Relaxed structures: amorphous Al62Hf24Mg14 oxide

A learned potential made each cell by melting and quenching, and DFT then relaxed it at 0 K.

A cell of the glass, with its volume free (Al24Hf9Mg6O60), relaxed in r2SCAN+rVV10:
99
Lattice="10.3772 0 0 0 10.3772 0 0 0 10.3772" pbc="T T T"
Al 4 4.38 0.043
Mg 7.127 4.953 0.119
O 9.037 5.559 0.389
O 7.773 3.085 0.485
O 4.016 6.176 0.532
O 2.388 1.38 0.582
O 1.522 4.215 0.605
O 10.004 2.061 0.748
Al 1.237 2.573 1.223
Al 0.209 5.249 1.198
O 8.36 10.008 1.241
Al 5.014 1.828 1.417
O 4.467 3.485 1.521
O 1.419 9.277 1.519
Al 6.873 8.928 1.659
O 6.171 5.397 1.824
O 5.042 8.281 1.876
Hf 9.759 8.661 1.94
O 0.503 6.824 1.99
Al 2.429 0.279 2.123
O 8.03 7.659 2.107
O 4.181 0.627 2.34
Hf 8.641 2.77 2.266
Al 4.918 6.519 2.368
O 6.403 2.137 2.528
O 10.127 4.132 2.537
O 1.469 1.676 2.833
Al 5.846 3.902 2.863
O 6.459 9.934 3.048
Mg 7.653 6.082 3.19
Hf 1.946 7.693 3.192
O 3.417 6.4 3.281
Al 4.699 9.597 3.333
O 7.612 4.099 3.396
O 2.922 9.397 3.55
O 8.666 1.145 3.681
Al 6.875 1.042 3.856
O 5.929 6.799 3.888
O 10.346 9.022 3.86
O 1.999 4.315 4.227
O 4.785 3.924 4.262
Mg 0.148 5.095 4.29
O 9.021 6.514 4.626
Hf 1.546 2.46 4.693
O 1.184 6.806 4.754
Al 9.585 0.19 4.941
O 5.194 9.357 5.075
O 5.886 1.49 5.252
Hf 3.345 5.307 5.316
Al 5.586 7.667 5.31
O 10.243 3.414 5.407
Al 10.224 7.886 5.424
O 0.835 0.648 5.544
O 3.154 2.164 5.707
Al 4.784 2.87 5.781
O 3.981 7.191 5.938
O 9.052 9.19 5.95
Al 8.28 6.247 6.172
O 8.633 1.181 6.254
Al 5.223 0.241 6.461
O 6.814 7.2 6.493
O 4.688 4.441 6.634
O 7.73 4.669 6.572
O 1.269 8.438 6.649
Al 1.737 10.164 6.788
Hf 8.909 3.076 6.863
O 2.073 5.36 6.968
O 3.56 9.938 7.017
O 9.771 6.727 7.064
Al 3.552 8.171 7.333
Al 8.292 10.162 7.321
O 6.516 9.81 7.382
O 4.924 1.771 7.571
Al 1.285 6.786 7.633
Mg 6.08 5.236 7.694
Al 6.715 8.078 8.141
O 5.003 7.721 8.289
O 1.548 0.398 8.427
O 7.531 2.697 8.363
O 8.39 8.607 8.376
O 10.066 3.193 8.493
O 2.508 7.752 8.699
Mg 1.425 4.207 8.751
Al 5.897 2.561 8.88
O 7.259 6.359 8.904
O 8.764 0.602 8.964
Hf 3.296 1.234 9.111
O 0.67 6.016 9.137
O 3.123 3.27 9.225
Hf 9.248 6.808 9.209
O 5.541 4.253 9.407
Al 8.923 2.304 9.649
Mg 1.501 9.245 9.827
Al 8.392 9.582 9.91
O 3.513 9.709 10.046
O 5.23 1.477 10.108
Hf 4.458 8.044 10.183
O 9.927 8.496 10.211
O 6.562 8.788 10.206

A cell of the glass, with its volume free (Al24Hf10Mg5O61), relaxed in r2SCAN+rVV10:
100
Lattice="10.5332 0 0 0 10.5332 0 0 0 10.5332" pbc="T T T"
O 0.078 6.432 0.141
O 3.618 8.807 0.084
Al 4.736 4.708 0.222
Hf 2.124 7.249 0.293
O 2.576 0.908 0.398
Al 9.613 7.966 0.447
Mg 6.704 9.599 0.479
O 0.764 8.738 0.565
Mg 7.99 5.113 0.773
Al 0.531 4.716 0.898
O 8.325 1.377 0.953
O 8.612 9.321 1.211
O 1.609 3.129 1.32
O 9.558 4.04 1.355
O 8.514 6.865 1.422
O 0.423 0.478 1.566
O 1.901 5.642 1.599
Al 1.784 1.497 1.924
O 4.616 4.632 2.029
Al 8.588 2.769 2.063
Al 9.325 0.134 2.187
O 6.112 8.692 2.164
O 7.229 3.809 2.288
Al 3.057 5.075 2.811
Hf 7.88 7.997 2.935
O 9.235 1.603 3.193
Al 6.021 4.624 3.171
O 3.336 6.734 3.421
O 2.43 1.124 3.504
O 6.455 6.327 3.475
Hf 4.931 8.039 3.696
O 9.158 9.466 3.651
O 3.748 9.488 4.049
O 2.967 3.881 4.062
O 1.23 8.509 4.263
Al 2.12 10.069 4.483
Al 3.172 2.28 4.61
O 1.076 5.677 4.629
O 8.781 6.943 4.611
Al 2.116 7.062 4.684
O 6.677 8.579 4.713
O 10.032 3.443 4.925
O 5.968 4.185 4.885
O 0.534 0.205 5.17
Hf 9.446 1.606 5.225
O 4.687 1.666 5.318
O 7.522 1.689 5.417
Hf 10.081 8.701 5.431
Hf 9.814 5.33 5.492
O 4.87 6.936 5.524
Al 6.158 2.644 5.734
Hf 6.734 6.254 5.673
Mg 1.922 4.283 5.886
O 2.29 2.272 6.134
Al 7.075 9.262 6.25
O 2.786 10.034 6.292
O 2.463 7.275 6.364
Al 4.32 0.328 6.461
O 8.042 4.847 6.5
O 8.707 9.857 6.464
O 10.113 7.046 6.756
Al 4.05 6.381 7.021
O 5.876 10.269 6.954
O 3.352 4.764 7.086
O 7.29 7.731 7.089
O 10.09 1.59 7.182
O 0.313 4.659 7.181
Hf 1.388 0.787 7.288
O 0.465 9.347 7.315
O 6.087 2.622 7.61
O 5.805 5.653 7.556
Al 2.286 8.511 7.675
Mg 3.711 3.052 7.927
O 4.108 1.024 8.112
O 4.067 7.909 8.083
Al 9.392 9.897 8.193
Mg 10.489 3.139 8.333
Hf 7.155 4.313 8.336
Al 6.045 0.833 8.42
Hf 0.021 6.138 8.542
O 1.725 2.224 8.68
O 7.776 0.312 8.791
Al 7.669 7.407 8.757
O 1.665 7.255 8.875
O 2.168 10.003 8.913
O 8.477 5.839 9.039
O 8.652 3.033 9.112
O 9.163 8.328 9.19
O 10.203 0.409 9.491
O 0.904 4.357 9.712
Al 4.726 7.735 9.692
Al 3.7 0.007 9.815
Al 8.715 1.421 9.796
O 6.435 7.977 9.834
O 3.804 3.507 9.907
O 5.458 0.238 10.019
Al 2.152 3.046 10.15
O 6.39 4.638 10.202
O 4.014 6.293 10.424
Al 1.059 10.375 10.472

A cell of the glass, with its volume free (Al24Hf9Mg5O59), relaxed in r2SCAN+rVV10:
97
Lattice="10.2991 0 0 0 10.2991 0 0 0 10.2991" pbc="T T T"
O 5.472 3.282 0.012
O 1.53 5.208 0.037
O 1.07 8.229 0.011
Al 2.492 0.937 0.196
Hf 6.404 5.369 0.414
O 4.355 5.81 0.474
O 8.11 1.968 0.647
O 4.147 0.674 0.72
Al 1.664 3.618 0.827
Hf 0.163 6.48 0.761
Al 6.609 2.751 1.136
O 6.88 7.121 1.086
O 4.028 8.443 1.097
O 8.771 9.372 1.052
O 9.535 4.512 1.285
Al 2.248 8.582 1.273
O 6.247 9.862 1.279
O 1.783 0.024 1.646
Al 7.878 0.475 1.672
O 6.758 4.264 1.996
Al 3.406 5.993 1.957
O 1.996 7.036 2.088
O 2.862 4.333 2.187
Al 4.791 0.725 2.348
O 0.885 2.642 2.29
O 6.233 1.712 2.441
Hf 5.834 8.164 2.39
O 9.776 6.97 2.555
Al 9.854 3.792 2.866
Mg 9.277 8.876 2.852
Al 1.705 1.208 2.968
O 3.419 1.739 3.022
O 4.71 6.536 3.112
O 8.857 0.565 3.151
O 4.872 9.711 3.546
Al 3.388 3.417 3.59
O 7.389 8.464 3.65
O 8.539 3.14 3.841
Mg 6.618 3.211 3.764
O 0.113 4.889 4.072
Al 0.497 6.741 4.11
O 0.347 8.628 4.219
O 4.905 3.936 4.296
Al 5.279 5.641 4.551
O 7.055 5.597 4.611
O 1.359 0.954 4.676
Al 8.611 1.484 4.675
O 6.796 1.464 4.952
O 2.423 3.583 5.006
O 2.036 6.738 4.995
Hf 7.801 7.341 5.26
Al 0.447 9.859 5.392
Hf 5.5 9.929 5.441
O 9.628 6.572 5.561
Al 1.307 2.484 5.714
Hf 9.059 4.478 5.733
O 9.114 0.118 5.777
O 9.894 2.588 5.778
O 4.453 5.973 6.036
O 6.125 8.131 6.04
O 4.535 1.301 6.076
O 3.698 9.137 6.236
Mg 3.721 4.099 6.489
Al 6.218 2.017 6.617
O 7.439 3.362 6.622
Hf 2.856 7.194 6.617
O 1.21 9.878 6.953
O 7.793 5.844 7.118
O 8.468 8.158 7.09
O 6.826 0.41 7.215
Hf 3.011 0.506 7.253
O 2.187 2.399 7.264
Al 8.399 9.915 7.32
O 10.177 4.885 7.401
Al 9.619 6.665 7.569
O 5.224 3.246 7.699
O 1.003 7.476 7.71
Mg 6.475 7.374 7.82
Al 6.872 4.473 7.904
O 2.943 5.328 7.96
Mg 1.325 4.123 8.484
O 4.538 0.79 8.638
O 4.176 7.844 8.648
Al 0.853 9.053 8.638
O 5.778 5.703 8.699
O 9.453 9.731 8.764
Al 4.055 6.118 9.073
Al 4.46 2.5 9.202
O 6.8 8.758 9.193
O 2.224 10.174 9.152
O 7.785 4.235 9.475
O 9.172 6.984 9.492
O 0.414 2.91 9.845
Al 8.458 8.625 9.831
Hf 5 9.422 9.82
O 2.847 2.643 10.072
Al 9.104 3.33 10.279

A cell of the glass, with its volume free (Al24Hf9Mg6O60), relaxed in r2SCAN+rVV10:
99
Lattice="10.3767 0 0 0 10.3767 0 0 0 10.3767" pbc="T T T"
Al 2.951 5.038 0.106
Hf 2.653 8.064 0.083
Mg 7.851 4.477 0.204
O 1.593 6.274 0.282
O 6.345 0.543 0.411
O 8.83 1.038 0.502
O 3.645 1.227 0.461
O 1.932 3.618 0.649
Al 8.494 7.581 0.559
O 9.833 4.197 1.172
Hf 10.364 10.151 1.151
O 1.841 9.323 1.41
O 7 3.23 1.483
Al 5.47 5.329 1.544
Al 0.419 5.7 1.477
Al 7.459 1.514 1.573
O 5.375 7.144 1.611
O 0.954 1.429 1.749
O 3.851 4.781 1.665
Mg 6.01 9.36 1.738
O 9.645 6.948 1.781
O 7.581 8.116 2.137
Al 10.302 2.791 2.237
Hf 2.869 0.633 2.361
O 4.352 9.687 2.693
O 6.95 0.392 2.844
Al 2.597 4.122 2.79
O 1.52 5.663 2.826
O 9.673 9.623 2.844
O 8.765 2.193 2.926
O 6.638 5.293 2.872
Al 7.596 3.748 3.139
Al 6.556 7.046 3.245
Al 9.091 7.926 3.227
O 3.254 2.381 3.262
O 0.958 3.345 3.534
O 8.873 4.532 4.115
O 2.279 10.154 4.129
O 6.717 2.884 4.408
O 3.37 4.554 4.434
Al 1.325 6.502 4.361
O 5.225 7.241 4.416
O 7.955 7.187 4.42
O 0.13 7.779 4.356
Hf 4.002 8.942 4.537
Mg 0.4 9.839 4.476
Hf 7.59 0.918 4.613
O 2.855 7.217 4.799
Al 3.082 2.887 4.981
Hf 10.21 3.52 5.239
O 5.686 10.079 5.158
Al 4.161 5.942 5.258
O 8.89 9.724 5.367
Mg 7.72 5.521 5.484
O 9.448 1.658 5.588
O 0.864 5.294 5.599
O 4.422 2.354 5.951
Al 5.958 3.238 5.982
O 5.67 5.045 5.958
Mg 9.33 7.857 6.044
O 1.733 2.56 6.085
O 6.86 1.646 6.506
O 3.478 9.452 6.524
O 8.728 3.988 6.683
Al 9.384 0.233 6.839
Hf 4.989 0.562 6.834
O 0.839 0.016 6.915
O 0.992 7.552 6.944
O 3.373 5.723 6.987
Al 1.569 5.881 7.128
O 8.468 6.45 7.084
Al 1.915 8.972 7.289
Al 1.837 1.463 7.475
Al 7.915 2.751 7.752
O 8.458 9.014 7.783
O 6.272 3.563 7.857
Al 9.193 5.175 8.125
O 8.727 1.193 8.175
Hf 5.008 5.142 8.191
O 5.951 6.952 8.231
O 3.499 1.169 8.252
O 0.578 5.007 8.298
Al 7.67 7.452 8.341
O 5.944 0.016 8.465
O 1.26 2.077 8.99
O 1.992 9.031 9.005
O 8.724 3.687 9.091
O 3.664 3.921 9.228
Hf 7.859 10.223 9.435
O 8.604 6.31 9.6
Mg 0.259 3.54 9.72
O 3.872 6.464 9.729
Al 4.79 0.272 9.837
Al 2.82 2.432 9.809
O 7.064 8.259 9.983
Al 5.492 7.3 10.079
O 6.084 5.368 10.257
O 4.517 8.931 10.279
O 9.396 8.97 10.266

A cell of the glass, with its volume free (Al24Hf10Mg5O61), relaxed in r2SCAN+rVV10:
100
Lattice="10.3032 0 0 0 10.3032 0 0 0 10.3032" pbc="T T T"
Al 4.923 2.822 0.202
O 1.755 7.349 0.233
O 0.157 9.58 0.239
O 8.834 2.155 0.304
O 8.235 5.041 0.59
Al 5.65 10.132 0.616
O 5.492 4.378 0.747
Al 10.056 0.889 0.778
Al 9.452 3.791 0.755
O 2.771 0.052 0.91
O 1.062 2.055 0.863
O 3.217 3.295 1.046
O 7.362 10.016 0.997
Al 0.326 7.984 1.188
O 6.812 6.916 1.278
O 5.093 1.44 1.38
O 4 6.563 1.487
Al 8.536 6.391 1.837
O 8.921 8.175 1.801
O 4.894 9.088 1.782
Hf 2.669 1.608 2.117
O 0.041 6.174 2.051
Mg 2.995 8.883 2.251
Mg 3.828 4.724 2.424
O 9.502 0.628 2.456
O 9.508 3.455 2.465
Al 8.143 9.601 2.633
Hf 5.46 7.462 2.668
O 1.176 8.362 2.777
Al 8.381 2.077 2.963
O 6.863 3.133 2.969
Al 5.62 1.779 3.073
O 7.174 0.768 3.412
O 2.686 0.046 3.504
O 7.95 5.998 3.545
Al 1.053 6.631 3.463
O 1.243 1.955 3.631
O 4.185 2.86 3.586
O 5.205 5.592 3.739
O 2.584 5.783 3.686
O 6.965 8.509 3.711
Al 6.741 4.699 3.766
Al 0.145 3.267 3.943
O 4.078 8.037 4.187
Hf 0.69 10.292 4.225
O 4.924 0.687 4.371
O 9.185 9.315 4.361
O 9.078 2.34 4.596
Al 3.848 6.354 4.903
O 0.18 7.037 4.969
Hf 8.522 7.465 5.005
O 0.491 4.459 5.053
Al 3.547 9.9 5.074
Hf 6.49 9.942 5.208
Al 4.255 2.387 5.392
O 6.926 4.262 5.44
O 1.921 9.14 5.451
O 2.992 1.265 5.959
Hf 7.851 2.561 6.141
O 7.932 0.546 6.236
O 0.293 0.696 6.285
O 2.55 6.099 6.31
O 7.121 8.388 6.335
O 4.8 9.445 6.347
O 5.869 1.99 6.392
O 5.133 6.465 6.389
O 4.203 3.775 6.515
Al 1.172 4.86 6.548
O 8.234 6.134 6.627
Al 6.585 5.471 6.662
Hf 1.382 7.79 6.758
Al 1.635 1.635 7.015
O 9.702 8.434 7.174
Al 9.257 10.169 7.162
O 1.495 3.383 7.439
Mg 3.905 5.375 7.671
O 0.374 6.04 7.714
Al 5.285 2.957 7.833
Hf 5.565 8.279 7.84
O 8.56 2.79 7.884
Al 8.986 6.967 8.046
O 6.162 4.607 8.151
O 2.475 8.427 8.201
O 1.665 1.218 8.713
O 8.59 0.135 8.766
O 7.326 7.351 8.774
O 3.949 2.908 8.995
O 4.756 6.768 9.115
Al 7.923 1.733 9.156
O 2.571 5.324 9.23
O 6.231 2.176 9.301
O 5.457 9.591 9.266
Al 0.842 6.037 9.525
Hf 1.983 3.1 9.56
Mg 1.96 9.762 9.559
O 9.681 7.121 9.732
O 0.409 4.38 10.025
Hf 6.472 5.695 10.013
Mg 8.402 8.852 10.07
Al 3.34 6.646 10.19

A cell of the glass, with its volume free (Al24Hf9Mg6O60), relaxed in r2SCAN+rVV10:
99
Lattice="10.3991 0 0 0 10.3991 0 0 0 10.3991" pbc="T T T"
Al 0.17 9.751 0.023
O 5.995 6.553 0.342
O 0.556 1.017 0.361
Al 6.606 4.89 0.507
Al 3.834 10.309 0.508
Al 2.077 4.715 0.745
O 5.11 3.937 0.849
O 4.393 8.592 0.779
O 9.169 9.067 0.834
O 1.235 8.589 0.902
O 2.015 2.935 0.977
O 3.114 6.171 1.012
Al 7.567 9.541 1.28
Al 9.56 3.986 1.432
O 8.011 4.693 1.455
O 0.521 5.226 1.488
O 2.838 0.462 1.778
O 7.604 0.631 2.103
Al 1.244 1.53 2.072
Hf 4.923 7.078 2.095
O 6.617 8.342 2.368
Mg 10.352 8.691 2.36
O 10.149 2.87 2.683
Mg 5.227 3.7 2.858
O 0.56 0.087 3.146
O 5.029 1.753 3.099
Al 0.618 5.726 3.158
O 5.909 5.679 3.207
Al 3.519 0.954 3.308
O 2.293 2.168 3.526
O 7.103 3.338 3.63
O 3.63 7.234 3.613
O 0.804 7.4 3.601
Hf 6.871 1.337 3.719
O 8.946 8.835 3.815
O 9.402 5.576 3.917
O 1.956 4.978 3.952
Al 7.213 8.486 4.015
Mg 2.243 8.683 4.298
O 3.693 9.958 4.303
Al 9.696 2.787 4.369
Hf 7.423 5.047 4.543
Al 9.875 10.213 4.514
O 4.157 4.123 4.58
Al 3.417 5.81 4.605
O 8.875 1.27 4.674
Al 2.365 3.418 4.736
O 6.524 9.935 4.673
O 7.671 7.156 5.158
Hf 9.782 7.253 5.216
O 0.723 2.966 5.429
O 0.481 9.006 5.5
O 8.759 3.672 5.645
O 6.125 1.716 5.815
Hf 4.845 10.305 5.973
O 3.49 1.577 6.11
O 5.324 8.244 6.05
O 3.13 6.443 6.201
O 6.377 4.719 6.277
O 0.34 5.743 6.33
Hf 4.791 3.191 6.495
Mg 7.975 1.435 6.618
O 2.684 3.749 6.609
O 8.625 10.007 6.612
Al 10.165 4.063 6.696
O 0.98 0.57 6.931
Al 3.912 7.797 6.923
Mg 7.25 8.475 6.861
O 3.131 9.366 6.939
Al 1.77 2.165 6.981
Al 10.214 9.532 7.161
O 9.463 7.751 7.27
Mg 2.755 5.335 7.851
O 5.88 9.893 7.891
O 0.376 2.92 7.951
Al 6.315 5.295 7.963
Al 10.214 6.338 7.982
O 9.203 4.881 8.076
O 5.243 2.183 8.219
O 4.657 4.589 8.186
O 6.731 7.003 8.153
Al 2.168 10.304 8.156
O 7.828 1.835 8.582
O 3.99 7.325 8.634
O 2.455 1.701 8.744
O 0.594 9.404 8.757
O 1.292 6.577 8.89
Al 8.573 3.431 9.013
Al 6.272 0.855 9.057
O 7.059 4.367 9.286
Hf 5.716 8.128 9.441
O 2.397 4.228 9.465
O 3.009 9.627 9.538
Al 1.019 2.525 9.723
Hf 4.121 2.995 9.684
Hf 2.473 7.672 10.118
O 6.776 9.714 10.133
O 9.814 3.307 10.255
O 4.937 1.157 10.368
